Relaxed structures from a DFT study of these cases:
- solid Zr(C9H16NO2)2(NEt2)2 (C9H16NO2 has SMILES COCCCN=C(C)C=C(C)[O-]); molecular crystal, 2 formula units per primitive cell
- gaseous Zr(C9H16NO2)2(NEt2)2 (C9H16NO2 has SMILES COCCCN=C(C)C=C(C)[O-]); 2 formula units per primitive cell

They can include metastable forms, forms that only their symmetry keeps from distorting, and reference structures, such as a clean host or a free molecule. Many lattices were held, and may come from another functional.

The crystal (ZrC26H52N4O4), relaxed in rev-vdW-DF2 with the lattice free:
{"group": "C2/c", "cell": {"a": 20.588, "b": 9.705, "c": 17.33, "beta": 117.42}, "sites": [["C", "8f", 0.0376, 0.1738, 0.6077], ["C", "8f", 0.0544, 0.0431, 0.8711], ["C", "8f", 0.0616, 0.4366, 0.3822], ["C", "8f", 0.0659, 0.3129, 0.1284], ["C", "8f", 0.069, 0.4463, 0.175], ["C", "8f", 0.0997, 0.4948, 0.9719], ["C", "8f", 0.1064, 0.0835, 0.6452], ["C", "8f", 0.1262, 0.0698, 0.9534], ["C", "8f", 0.141, 0.4971, 0.7245], ["C", "8f", 0.1602, 0.3875, 0.7816], ["C", "8f", 0.179, 0.4624, 0.5252], ["C", "8f", 0.2377, 0.337, 0.8289], ["C", "8f", 0.2442, 0.2202, 0.393], ["H", "8f", 0.0038, 0.1465, 0.5381], ["H", "8f", 0.0224, 0.3122, 0.0608], ["H", "8f", 0.027, 0.048, 0.3822], ["H", "8f", 0.0544, 0.2822, 0.6086], ["H", "8f", 0.0549, 0.2266, 0.1622], ["H", "8f", 0.0568, 0.3245, 0.3889], ["H", "8f", 0.0667, 0.0153, 0.8173], ["H", "8f", 0.0695, 0.4824, 0.5091], ["H", "8f", 0.0923, 0.0267, 0.1393], ["H", "8f", 0.096, 0.4504, 0.3493], ["H", "8f", 0.098, 0.382, 0.9624], ["H", "8f", 0.1154, 0.1056, 0.0067], ["H", "8f", 0.1184, 0.2924, 0.1283], ["H", "8f", 0.1386, 0.1027, 0.61], ["H", "8f", 0.1403, 0.107, 0.7146], ["H", "8f", 0.1582, 0.1497, 0.9406], ["H", "8f", 0.1593, 0.025, 0.4756], ["H", "8f", 0.1852, 0.4523, 0.2173], ["H", "8f", 0.2055, 0.4741, 0.0852], ["H", "8f", 0.2072, 0.2101, 0.423], ["H", "8f", 0.2101, 0.4797, 0.4879], ["H", "8f", 0.2221, 0.1572, 0.3328], ["H", "8f", 0.224, 0.0979, 0.1829], ["H", "8f", 0.2404, 0.2308, 0.8075], ["H", "8f", 0.2448, 0.1676, 0.1008], ["H", "8f", 0.246, 0.3287, 0.3758], ["N", "8f", 0.0052, 0.1619, 0.8449], ["N", "8f", 0.0095, 0.4972, 0.6716], ["O", "8f", 0.1133, 0.3206, 0.7988], ["O", "8f", 0.1828, 0.3204, 0.5487], ["Zr", "4e", 0, 0.3008, 0.75]]}

A free molecule (26 C, 52 H, 4 N, 4 O and 1 Zr atoms), relaxed in rev-vdW-DF2:
87
pbc="F F F"
H -1.666 -3.479 2.188
H -1.394 3.842 -1.721
H -1.491 4.732 5.375
H -2.28 5.009 3.784
H -3.206 4.255 5.127
H -4.05 -4.074 -4.528
H -5.459 -3.226 -3.803
H -4.376 -4.219 -2.767
H -0.407 -4.588 -0.832
H -0.703 -5.144 0.847
H 0.947 -4.704 0.301
H 0.918 4.527 0.754
H 0.276 5.194 -0.782
H 1.867 4.37 -0.731
H -2.135 -0.588 4.052
H -2.694 -2.231 3.643
H -3.422 -0.813 2.856
H -3.062 2.914 -2.763
H -3.04 1.202 -3.261
H -3.83 1.674 -1.748
H 2.768 2.421 1.783
H 4.543 2.271 1.933
H 3.483 1.454 3.105
H 2.685 -3.031 1.326
H 3.085 -3.132 3.068
H 4.172 -2.273 1.949
H 2.794 2.38 -2.163
H 2.676 2.448 -3.948
H 3.817 1.325 -3.17
H 1.489 -2.926 -2.434
H 3.126 -3.181 -3.105
H 1.983 -2.103 -3.941
H 0.197 3.345 4.304
H -0.589 3.658 2.724
H -1.851 -3.149 -4.051
H -2.186 -3.329 -2.3
H 3.634 0.832 0.082
H 4.439 -0.13 1.331
H 1.283 -1.454 2.668
H 2.73 -0.676 3.319
H 0.737 1.214 -2.977
H 1.71 0.149 -3.997
H 3.157 -1.638 -1.12
H 3.756 -0.843 -2.584
H -2.3 1.058 2.534
H -1.286 1.763 1.271
H -3.123 -0.414 -1.705
H -1.971 -1.376 -0.773
H -0.292 0.893 4.05
H 0.732 1.517 2.742
H -1.669 -0.66 -3.75
H -0.476 -1.548 -2.781
O -1.859 3.01 4.242
O -3.664 -2.355 -3.398
O 0.33 -2.141 -0.092
O 0.823 2.004 -0.085
C -1.162 -2.666 1.666
C -0.959 2.918 -1.342
C -0.329 -3.015 0.621
C 0.201 3.03 -0.602
C -1.452 -1.334 2.118
C -1.665 1.705 -1.642
N 2.325 -0.295 1.266
N 1.852 -0.201 -1.904
N -0.891 -0.262 1.598
N -1.237 0.515 -1.273
C -2.22 4.321 4.65
C -4.419 -3.532 -3.635
C -0.123 -4.451 0.224
C 0.839 4.366 -0.334
C -2.476 -1.238 3.233
C -2.966 1.884 -2.401
C 3.587 1.733 2.045
C 3.115 -2.482 2.178
C 2.816 1.777 -3.085
C 2.329 -2.435 -2.949
C -0.582 2.978 3.604
C -2.283 -2.638 -3.166
C 3.547 0.5 1.133
C 2.325 -1.188 2.42
C 1.716 0.709 -3.037
C 2.842 -1.258 -2.109
C -1.282 1.055 2.116
C -2.054 -0.659 -1.607
C -0.284 1.558 3.168
C -1.553 -1.339 -2.887
Zr 0.769 -0.091 -0.118
